Relaxed crystal structures

Re2GaAl (P4mm), relaxed in r2SCAN:
{"group": "P4mm", "cell": {"a": 3.089, "c": 5.926}, "sites": [["Al", "1a", 0, 0, 0.13], ["Re", "1b", 0.5, 0.5, 0.369], ["Re", "1a", 0, 0, 0.6373], ["Ga", "1b", 0.5, 0.5, 0.8809]]}

Re2AlGe (P4mm), relaxed in r2SCAN:
{"group": "P4mm", "cell": {"a": 3.149, "c": 5.728}, "sites": [["Al", "1a", 0, 0, 0.135], ["Re", "1b", 0.5, 0.5, 0.3598], ["Re", "1a", 0, 0, 0.6522], ["Ge", "1b", 0.5, 0.5, 0.8799]]}

Re2ZnAl (P4mm), relaxed in r2SCAN:
{"group": "P4mm", "cell": {"a": 3.043, "c": 6.104}, "sites": [["Al", "1a", 0, 0, 0.13], ["Re", "1b", 0.5, 0.5, 0.3861], ["Re", "1a", 0, 0, 0.6293], ["Zn", "1b", 0.5, 0.5, 0.8897]]}

MgRe2Al (P4mm), relaxed in r2SCAN:
{"group": "P4mm", "cell": {"a": 3.078, "c": 6.415}, "sites": [["Al", "1a", 0, 0, 0.13], ["Re", "1b", 0.5, 0.5, 0.3659], ["Re", "1a", 0, 0, 0.5924], ["Mg", "1b", 0.5, 0.5, 0.8547]]}

MgRe2Al (P4mm), relaxed in PBEsol:
{"group": "P4mm", "cell": {"a": 3.056, "c": 6.485}, "sites": [["Al", "1a", 0, 0, 0.13], ["Re", "1b", 0.5, 0.5, 0.3645], ["Re", "1a", 0, 0, 0.5899], ["Mg", "1b", 0.5, 0.5, 0.8519]]}

ReGaAl (I4mm), relaxed in r2SCAN:
{"group": "I4mm", "cell": {"a": 3.211, "c": 8.373}, "sites": [["Re", "2a", 0, 0, 0], ["Al", "2a", 0, 0, 0.3378], ["Ga", "2a", 0, 0, 0.6619]]}

ReAl2 (Immm), no spin, relaxed in r2SCAN:
{"group": "Immm", "cell": {"a": 3.005, "b": 3.382, "c": 8.457}, "sites": [["Re", "2a", 0, 0, 0], ["Al", "4i", 0, 0, 0.339]]}

LiRe2Al (P4mm), relaxed in PBEsol:
{"group": "P4mm", "cell": {"a": 3.041, "c": 5.955}, "sites": [["Al", "1a", 0, 0, 0.13], ["Re", "1b", 0.5, 0.5, 0.4172], ["Re", "1a", 0, 0, 0.6476], ["Li", "1b", 0.5, 0.5, 0.9022]]}

LiRe2Al (F-43m), relaxed in r2SCAN:
{"group": "F-43m", "cell": {"a": 6.019}, "sites": [["Re", "4a", 0, 0, 0], ["Re", "4c", 0.25, 0.25, 0.25], ["Li", "4b", 0.5, 0.5, 0.5], ["Al", "4d", 0.75, 0.75, 0.75]]}
